Cs2K2CdAsP (R-3m)

Cs2K2CdAsP was built from Cs2K2CdP2 (R-3m; itself a constructed crystal) by replacing 50% of the P by As in an ordered pattern, then rearranging the As and P atoms into a pattern of space group R-3m.

HSE06: hybrid DFT (VASP), gave the structure
r2SCAN: meta-GGA DFT (VASP), relaxed for itself
PET-OMAD-S: machine-learned potential, relaxed for itself
MS1: meta-GGA DFT (VASP), at the HSE06 geometry

Computing times, on virtual CPUs of a shared Intel Xeon server
Method | k-points | One run
HSE06 (VASP) | 3×3×3 | 17 min on 16 CPUs
r2SCAN (VASP) | 5×5×5 | 4 min on 8 CPUs
MS1 (VASP) | 5×5×5 | 7 min on 4 CPUs
PET-OMAD-S | n/a | under 1 s on 1 CPU
One run is the wall time to compute the 14-atom cell from scratch, at fixed geometry with those k-points, plus any analysis of its bands, orbitals and charges, which differs between methods. Semilocal runs correct the energies, forces and stresses of HSE06 (VASP) for a coarse k-mesh, and a single run's time leaves them out.

The formation energy's elemental references include orthorhombic P. MS1 is a meta-GGA “made simple”, with one fitted parameter. MS1 typically makes a semiconductor's gap 0.6 eV too narrow. The HSE06 k-mesh is coarse, which can put its gap about 0.05 eV off.

The crystal is trigonal, R-3m (No. 166, hexagonal axes), with a = 5.916 Å, c = 59.356 Å. Its sites are As 6c (0, 0, 0.2096); P 6c (0, 0, 0.2920); K 6c (0, 0, 0.4427), 6c (0, 0, 0.0552); Cd 6c (0, 0, 0.2516); Cs 6c (0, 0, 0.1465), 6c (0, 0, 0.3533).

Property | Method and value
Band gap (eV) | HSE06 gives 1.23, r2SCAN gives 0.94, MS1 gives 1.10
Formation energy (eV/atom) | HSE06 gives −0.412, r2SCAN gives −0.500, PET-OMAD-S gives −0.373
Volume per atom (Å³) | HSE06 gives 42.83, r2SCAN gives 42.43, PET-OMAD-S gives 40.54
Bulk modulus (GPa) | PET-OMAD-S gives 15
Harmonic-mean electron mass (m_e) | r2SCAN gives 0.304
Harmonic-mean hole mass (m_e) | r2SCAN gives 1.45

In HSE06 the gap is indirect.

At 0 K, PET-OMAD-S finds no imaginary vibration in a supercell of 56 atoms.